Relaxed structures: amorphous Hf37Ta31Al25Zr7 oxide

A learned potential made each cell by melting and quenching, and DFT then relaxed it at 0 K.

A cell of the glass, with its volume free (Al8Hf12O65Ta10Zr2), relaxed in r2SCAN+rVV10:
97
Lattice="10.7862 0 0 0 10.7862 0 0 0 10.7862" pbc="T T T"
O 3.955 6.054 0.034
Hf 2.875 2.404 0.092
O 10.078 3.624 0.164
O 4.623 8.893 0.62
O 6.622 0.084 0.85
O 9.324 0.545 0.917
O 1.48 5.646 0.915
O 1.057 1.917 1.245
O 2.065 9.7 1.288
Hf 5.694 1.809 1.413
O 7.29 8.147 1.368
Al 6.083 9.37 1.54
O 3.594 0.999 1.575
Hf 9.831 2.272 1.588
O 7.572 2.824 1.659
O 3.139 3.696 1.748
Ta 3.286 5.698 1.708
O 9.734 7.277 2.045
Al 3.551 9.09 2.274
Hf 0.181 5.763 2.428
O 3.185 7.394 2.475
Hf 1.784 0.616 2.599
Al 7.877 4.203 2.714
O 9.656 4.275 2.702
O 7.277 5.853 2.687
O 5.199 9.544 3.021
Ta 8.229 7.602 3.104
O 4.601 5.151 3.189
O 5.089 2.322 3.261
O 0.212 10.206 3.326
O 8.291 9.471 3.49
O 10.321 1.779 3.569
O 1.831 5.004 3.569
O 2.718 9.829 3.727
Hf 3.434 3.464 3.871
O 0.556 6.985 4.036
O 2.071 1.95 4.099
O 7.728 1.083 4.155
O 7.003 3.917 4.209
O 6.343 7.583 4.219
Ta 9.374 0.117 4.306
Ta 6.023 5.698 4.473
O 8.862 6.848 4.701
Zr 1.226 8.867 4.696
Hf 6.208 2.098 4.975
Ta 5.69 9.41 5.094
O 5.194 0.416 5.314
Hf 0.509 2.623 5.379
O 2.512 7.353 5.405
O 4.673 3.363 5.525
Ta 1.389 5.776 5.494
O 10.083 9.535 5.498
O 2.231 3.931 5.648
O 4.684 5.985 5.711
O 10.518 4.628 5.767
O 9.679 1.404 5.934
O 7.146 5.521 6.123
O 4.493 8.673 6.237
O 7.162 9.44 6.198
Hf 9.101 6.159 6.525
O 0.199 7.115 6.592
O 1.568 9.641 6.627
Al 3.746 7.1 6.653
O 1.38 1.771 6.897
O 7.244 2.642 6.858
O 2.478 5.675 7.259
Hf 3.622 3.617 7.362
Al 6.813 4.35 7.414
Hf 10.492 9.02 7.422
O 4.035 1.704 7.631
O 8.753 7.824 7.644
Zr 2.609 0.429 7.729
Ta 8.684 1.632 7.739
O 8.993 10.46 7.706
Al 7.646 9.243 7.964
O 5.242 4.387 8.054
O 8.329 4.936 8.133
O 9.837 2.886 8.382
O 3.944 7.094 8.423
O 5.977 9.411 8.586
O 0.401 5.518 8.909
O 3.357 9.574 9.015
O 0.329 9.81 9.163
O 2.684 3.83 9.334
O 7.818 1.228 9.355
Hf 2.391 5.884 9.364
Ta 9.685 4.716 9.53
Ta 4.952 8.242 9.558
O 2.177 0.845 9.706
O 6.389 7.113 9.836
O 8.219 9.177 9.863
O 1.795 7.711 10.03
Ta 1.861 9.555 10.188
O 8.943 6.16 10.486
Al 8.11 0.009 10.597
Al 7.912 7.566 10.573
O 4.859 2.56 10.67

A cell of the glass, with its volume free (Al8Hf12O67Ta10Zr3), relaxed in r2SCAN+rVV10:
100
Lattice="10.6113 0 0 0 10.6113 0 0 0 10.6113" pbc="T T T"
O 8.26 2.899 0.18
Hf 3.762 9.929 0.374
O 6.019 10.194 0.365
O 2.441 6.544 0.495
Ta 8.792 7.431 0.745
Al 4.166 6.55 0.948
O 8.84 0.619 1.046
O 6.281 3.738 1.297
O 1.315 4.124 1.319
Ta 0.776 5.895 1.302
O 4.628 8.187 1.376
O 3.566 3.07 1.544
O 1.276 1.716 1.564
O 9.487 5.89 1.674
O 7.405 8.148 1.715
Hf 0.133 10.598 1.736
O 2.078 9.878 1.791
O 10.071 8.532 1.917
Hf 7.862 2.114 2.116
O 4.387 10.563 2.208
O 4.282 5.664 2.481
Ta 5.903 9.199 2.566
Ta 5.017 3.845 2.67
Ta 2.076 2.824 2.893
O 7.143 0.074 2.955
O 1.054 6.501 3.071
O 9.676 1.346 3.186
O 6.086 2.307 3.412
O 8.457 3.584 3.46
Hf 2.962 10.048 3.624
O 5.931 7.805 3.83
Ta 10.399 7.984 3.821
O 0.476 9.888 3.836
O 0.675 3.652 3.892
O 3.138 8.116 3.858
O 3.67 3.317 4.035
O 2.158 1.341 4.072
O 5.765 4.899 4.319
O 9.459 6.377 4.382
O 5.005 10.144 4.353
Al 6.52 0.748 4.522
Al 9.688 2.707 4.524
Al 9.605 0.2 4.64
Hf 4.267 6.736 4.559
O 8.978 9.058 4.721
Hf 7.849 4.972 5.003
Hf 0.749 5.389 5.09
O 8.2 1.291 5.216
O 2.718 5.519 5.168
O 0.86 7.708 5.365
O 0.049 1.42 5.548
Zr 4.994 3.45 5.775
O 9.603 4.086 5.752
O 5.564 1.451 5.908
O 6.864 9.844 5.896
O 2.972 10.434 5.871
O 7.412 6.634 6.026
Al 7.824 8.368 5.951
Ta 1.895 1.421 6.225
O 6.979 3.603 6.204
O 4.469 7.796 6.366
Hf 4.879 9.799 6.393
O 3.387 2.593 6.725
O 1.289 3.489 6.666
O 4.453 5.034 7.034
Al 0.277 7.609 7.022
O 0.609 5.854 7.054
O 9.165 7.98 7.176
Zr 7.153 1.651 7.323
O 1.363 0.634 7.78
Ta 2.69 4.509 7.784
O 6.599 8.16 7.831
O 8.963 2.371 7.945
Hf 10.316 3.839 7.905
O 5.554 0.146 8.084
O 9.051 5.277 8.227
O 1.024 8.521 8.24
O 6.512 5.637 8.269
Hf 4.865 6.823 8.254
Ta 8.025 6.797 8.368
O 2.865 6.432 8.455
O 7.953 0.219 8.723
O 6.319 2.836 8.7
O 3.505 3.525 9.143
O 1.274 4.54 9.163
Al 1.432 10.119 9.164
Ta 6.532 9.594 9.292
O 4.765 8.616 9.352
O 0.293 2.452 9.523
Al 1.722 7.375 9.541
O 8.203 8.39 9.714
Hf 9.264 1.352 9.814
O 2.749 0.834 10.02
Zr 6.684 4.295 9.954
O 2.351 8.9 10.091
O 5.051 5.804 10.239
O 7.901 6.04 10.297
O 0.089 10.487 10.258
Hf 2.086 2.762 10.363
O 0.099 6.989 10.366

A cell of the glass, with its volume free (Al8Hf12O65Ta10Zr2), relaxed in r2SCAN+rVV10:
97
Lattice="10.7575 0 0 0 10.7575 0 0 0 10.7575" pbc="T T T"
O 5.69 8.502 0.087
O 9.159 6.797 0.175
O 9.026 9.368 0.153
O 8.786 3.813 0.376
O 5.719 0.511 0.518
O 3.33 6.422 0.642
O 6.732 6.153 0.727
O 4.531 3.945 0.845
Hf 0.226 3.093 0.938
Al 3.146 2.743 1.153
Ta 8.503 5.427 1.213
O 0.619 7.987 1.27
O 3.26 9.846 1.319
O 1.653 1.633 1.364
Ta 5.948 2.411 1.431
Ta 1.431 6.161 1.386
O 10.572 5.155 1.53
Hf 1.422 10.361 1.461
O 2.044 4.173 1.597
Zr 5.01 5.618 1.744
Al 8.835 9.268 1.92
Hf 5.077 9.437 1.9
O 7.157 9.684 1.855
O 7.448 1.673 2.265
O 4.362 1.943 2.289
O 6.497 4.156 2.405
O 9.916 10.632 2.369
O 5.188 7.549 2.619
O 10.031 2.758 2.787
Al 8.984 1.319 2.956
O 2.007 6.769 3.054
O 8.755 5.488 3.158
O 9.238 8.247 3.305
O 1.346 9.813 3.452
O 4.064 5.24 3.568
O 4.264 9.435 4.044
Al 6.586 4.154 4.18
Ta 9.949 4.042 4.333
O 0.963 4.739 4.42
Hf 10.269 9.755 4.433
O 6.487 5.918 4.518
O 8.987 0.6 4.573
O 8.049 3.26 4.586
Ta 2.603 5.742 4.592
Hf 8.312 6.939 4.667
Hf 5.226 7.696 4.662
O 7.007 8.535 4.808
O 5.439 3.03 4.915
Hf 2.445 9.318 5.095
O 3.315 7.344 5.384
O 0.869 7.989 5.394
O 10.275 2.67 5.521
O 9.352 5.393 5.622
O 2.713 1.768 5.708
O 0.713 10.639 5.78
O 3.384 4.647 6.01
O 9.27 8.627 6.023
Ta 4.059 2.927 6.134
Hf 8.318 1.824 6.177
O 7.261 0.205 6.589
O 7.658 6.838 6.696
O 5.329 8.492 6.731
Al 10.661 7.845 6.847
Hf 0.873 1.612 6.867
Hf 7.302 9.01 6.864
O 2.853 9.802 6.999
O 7.679 3.531 7.267
O 1.293 3.6 7.289
Ta 8.423 5.289 7.598
O 9.62 1.597 7.71
O 4.858 2.466 7.775
O 10.266 6.389 7.824
Al 4.286 9.313 7.841
O 2.412 5.928 8.054
O 0.4 8.794 8.211
O 1.641 0.878 8.445
Ta 0.795 4.825 8.548
Al 1.718 9.926 8.638
O 9.697 4.165 8.682
O 5.155 10.471 8.765
O 7.334 8.506 8.885
O 7.506 5.783 9.082
O 3.127 8.657 9.098
O 4.982 6.518 9.152
O 7.426 0.809 9.267
Ta 5.256 1.511 9.399
Hf 8.676 2.405 9.451
Ta 3.217 6.818 9.475
Al 6.528 7.095 9.852
O 1.164 3.789 10.012
O 1.158 6.472 10.105
Zr 10.527 8.166 10.148
O 3.752 1.958 10.326
O 6.5 2.797 10.305
O 1.034 9.809 10.332
Hf 7.111 9.94 10.403
O 9.997 1.681 10.645

A cell of the glass, with its volume free (Al8Hf12O65Ta10Zr2), relaxed in r2SCAN+rVV10:
97
Lattice="10.9207 0 0 0 10.9207 0 0 0 10.9207" pbc="T T T"
O 1.514 1.851 0.605
O 3.938 8.242 0.561
Hf 10.377 1.74 0.935
O 9.222 3.329 0.949
Zr 0.153 6.481 0.918
Hf 5.829 8.427 0.948
O 1.93 10.015 1.082
O 8.002 9.393 1.175
O 4.204 0.977 1.402
O 5.362 3.448 1.538
O 6.625 6.581 1.486
Al 2.481 0.818 1.732
O 9.13 5.829 1.665
O 10.687 8.329 1.825
O 10.292 10.917 2.005
O 1.312 5.759 2.509
Ta 9.191 9.545 2.629
Al 1.02 9.514 2.667
O 0.013 2.586 2.828
Hf 9.282 3.82 2.887
O 5.684 9.011 2.903
O 8.33 1.99 2.971
Ta 4.675 2.564 2.998
O 2.786 2.29 3.109
Ta 7.617 6.26 3.109
O 1.669 0.182 3.206
O 7.341 4.453 3.226
O 2.056 8.3 3.499
O 8.561 7.944 3.594
O 5.695 1.154 3.659
O 4.108 6.65 3.798
Ta 2.183 6.537 3.945
Al 6.184 10.45 3.876
O 7.966 10.513 3.925
O 10.638 9.344 4.098
O 9.265 5.694 4.347
Ta 1.166 1.746 4.375
O 4.743 3.822 4.394
Al 5.142 8.052 4.415
O 6.402 6.721 4.495
Ta 8.526 1.452 4.729
O 10.323 0.98 4.905
O 8.974 3.282 5.089
Hf 10.05 7.683 5.112
O 1.158 3.448 5.199
O 0.697 6.468 5.2
O 5.453 9.675 5.244
Hf 4.972 5.447 5.534
O 2.881 5.618 5.796
O 1.857 0.813 5.853
O 7.158 1.38 6.089
O 4.678 7.547 6.109
Hf 8.634 4.957 6.199
O 8.618 7.137 6.425
O 6.67 4.88 6.465
Hf 1.169 4.697 6.745
O 2.819 9.168 6.722
O 10.862 8.611 6.781
Hf 1.118 10.214 6.962
Hf 4.881 9.523 7.197
O 10.225 4.843 7.275
Zr 3.23 7.095 7.528
O 5.019 0.498 7.648
O 10.527 0.622 7.637
O 4.617 5.687 7.784
Ta 6.433 1.717 7.876
Al 7.847 7.684 7.917
O 6.612 8.901 7.945
O 5.529 3.296 7.96
O 1.353 6.483 7.968
O 8.271 2.817 8.108
O 1.788 3.564 8.241
Al 6.156 4.942 8.278
O 7.63 6.024 8.537
O 7.743 0.397 8.643
Ta 9.461 1.511 8.814
Hf 0.045 7.775 8.834
O 9.1 8.662 8.812
O 3.884 8.396 8.884
O 1.207 9.519 8.915
O 10.755 2.477 9.831
O 5.838 1.843 10.044
Hf 7.895 9.821 9.997
O 3.42 10.844 9.957
Ta 1.754 3.335 10.12
O 6.33 4.712 10.119
O 9.823 6.538 10.152
O 7.134 7.812 10.333
O 3.576 3.478 10.39
Ta 2.66 9.181 10.39
O 9.315 0.437 10.5
O 1.258 7.674 10.535
Al 4.859 0.565 10.736
Al 5.302 3.408 10.71
Hf 7.871 6.001 10.674
O 5.985 10.131 10.741
O 1.077 4.838 10.877

A cell of the glass, with its volume free (Al8Hf12O65Ta10Zr2), relaxed in r2SCAN+rVV10:
97
Lattice="10.7477 0 0 0 10.7477 0 0 0 10.7477" pbc="T T T"
Hf 10.335 0.041 0.016
O 8.652 4.82 0.01
O 5.294 1.049 0.198
O 8.334 0.63 0.261
O 3.238 2.529 0.279
O 1.065 4.231 0.255
O 0.322 8.945 0.422
O 1.378 0.933 0.556
O 8.935 7.79 0.722
O 5.045 4.696 0.95
O 3.34 9.853 0.869
O 6.79 6.577 1.097
O 6.471 9.521 1.15
Al 6.856 0.581 1.321
O 7.057 2.624 1.289
Al 8.555 6.016 1.319
Zr 4.931 2.62 1.406
O 10.141 2.465 1.498
Hf 1.596 2.721 1.466
O 10.145 6.234 2.132
O 10.111 10.405 2.116
Hf 4.643 9.296 2.162
Hf 10.432 8.323 2.314
O 4.319 7.243 2.362
O 1.649 7.789 2.421
O 5.517 0.632 2.701
O 3.292 2.788 2.8
O 8.045 4.994 2.836
Zr 5.866 5.779 2.793
O 8.057 1.138 2.938
Ta 9.98 1.281 3.075
O 1.187 1.41 3.245
O 1.453 4.919 3.182
O 5.744 3.654 3.32
Ta 2.622 6.484 3.276
O 8.687 8.185 3.424
Hf 7.62 3.049 3.465
Hf 10.254 5.106 3.743
O 4.075 5.205 3.691
O 3.542 10.076 3.785
O 5.789 8.959 3.919
O 9.672 3.137 3.994
O 0.411 8.952 4.331
Hf 1.675 10.492 4.334
Ta 3.97 3.417 4.483
O 6.437 6.405 4.677
Ta 5.339 10.731 4.761
O 9.95 0.547 4.887
Hf 7.509 8.462 4.899
O 4.836 1.813 5.011
O 2.64 6.989 5.014
O 10.346 6.394 5.129
O 7.141 10.519 5.274
O 7.56 2.631 5.429
O 2.567 3.38 5.688
Al 10.661 8.019 5.805
O 2.01 0.284 6.078
Ta 8.924 1.532 6.165
O 4.839 4.484 6.212
O 9.076 8.679 6.393
O 4.563 10.097 6.436
Ta 6.076 5.989 6.62
O 6.536 7.891 6.695
O 7.854 5.338 6.768
Al 2.519 6.955 6.787
O 10.388 2.322 6.951
O 1.195 8.034 6.974
O 4.251 7.1 7.291
Al 3.083 0.22 7.439
O 8.386 0.458 7.524
Ta 3.373 3.597 7.531
O 2.271 5.418 7.623
O 3.849 1.826 7.673
Al 8.523 9.504 7.892
Hf 5.157 8.769 8.033
Al 0.623 1.935 8.363
O 10.254 4.815 8.472
O 1.755 3.266 8.571
Ta 8.44 5.165 8.643
O 6.297 5.762 8.622
O 1.743 0.597 8.7
O 6.972 9.298 8.804
O 3.849 10.041 8.811
O 7.865 3.341 8.879
O 4.455 4.184 8.974
O 8.583 7.084 9.165
O 9.679 9.508 9.21
Ta 1.271 5.189 9.386
O 10.175 1.808 9.628
O 0.552 6.816 9.69
O 5.234 7.671 9.92
Al 10.075 7.96 10.002
Ta 4.821 5.7 10.076
O 3.025 5.982 10.146
Hf 3.211 0.543 10.331
Hf 7.132 8.211 10.543
Hf 8.621 2.715 10.6

A cell of the glass, with its volume free (Al8Hf12O67Ta10Zr3), relaxed in r2SCAN+rVV10:
100
Lattice="10.674 0 0 0 10.674 0 0 0 10.674" pbc="T T T"
O 8.766 3.533 0.236
O 8.056 8.835 0.174
O 0.671 3.068 0.47
O 3.101 7.139 0.593
O 5.95 0.336 0.869
O 4.013 4.084 0.981
Hf 9.709 1.887 1.108
Al 4.842 1.762 1.159
Ta 4.727 7.771 1.267
Al 5.818 4.552 1.401
Hf 9.368 5.188 1.543
O 9.963 7.216 1.477
O 3.177 1.539 1.635
Hf 2.107 3.676 1.62
Ta 7.579 10.147 1.561
Ta 2.01 10.55 1.816
O 0.332 0.649 1.943
O 5.976 2.833 1.996
O 1.004 5.312 1.951
O 3.812 9.283 2.04
O 7.444 4.885 2.177
O 5.133 6.074 2.151
O 6.278 8.791 2.231
O 8.091 1.272 2.334
O 1.301 8.834 2.348
O 9.487 3.348 2.616
Hf 0.758 7.056 2.974
O 8.338 9.596 3.188
Hf 7.563 3.085 3.286
O 1.624 3.004 3.373
O 9.585 5.954 3.427
O 2.831 6.959 3.639
O 2.413 10.633 3.805
Zr 3.514 8.863 4.098
O 5.564 3.875 4.315
Hf 4.469 5.677 4.255
O 5.201 7.584 4.297
Hf 6.841 8.824 4.302
O 5.127 10.022 4.903
O 2.869 4.7 5.006
O 0.28 7.249 4.997
O 7.882 4.577 5.116
O 0.065 1.766 5.151
O 7.691 2.111 5.175
Ta 1.493 3.448 5.199
Ta 9.262 5.829 5.249
O 8.044 7.532 5.277
O 10.038 10.101 5.449
Hf 1.318 0.124 5.504
O 2.721 1.765 5.545
O 10.653 4.542 5.55
O 2.311 8.924 5.74
O 7.428 10.055 5.932
Ta 9.108 1.086 5.998
O 5.344 5.671 6.088
Hf 6.231 3.646 6.183
Al 1.259 7.68 6.41
O 5.468 1.643 6.547
Ta 5.539 10.336 6.81
Zr 8.978 8.688 6.851
O 9.455 6.554 7.096
O 5.254 8.45 7.09
O 1.753 3.24 7.18
Ta 3.443 1.935 7.318
O 9.604 2.201 7.395
O 1.546 6.283 7.436
O 0.246 8.735 7.423
O 1.39 0.553 7.525
O 3.863 0.073 7.59
O 4.543 3.564 7.564
Hf 5.814 6.655 7.725
O 8.913 10.578 7.75
O 7.093 4.913 7.75
Al 10.642 5.898 8.179
O 7.523 7.905 8.244
O 10.001 4.354 8.711
O 4.31 5.982 8.838
O 2.417 8.589 8.753
O 6.374 10.457 8.768
Al 8.995 1.256 8.862
O 7.547 2.428 8.889
Hf 0.89 2.985 9.021
Ta 1.134 9.925 9.006
O 2.867 2.263 9.149
Ta 7.977 4.427 9.433
Zr 2.395 6.707 9.441
Al 6.873 8.91 9.516
Hf 4.169 3.972 9.554
O 10.557 1.325 9.689
O 2.191 4.604 9.722
O 0.306 6.739 9.683
Al 6.568 1.212 9.883
O 10.348 9.224 9.908
O 5.148 2.195 10.125
O 6.208 4.634 10.298
O 8.566 6.064 10.303
O 5.545 8.033 10.278
Al 9.638 7.709 10.523
O 8.27 0.751 10.561
O 2.087 10.419 10.583
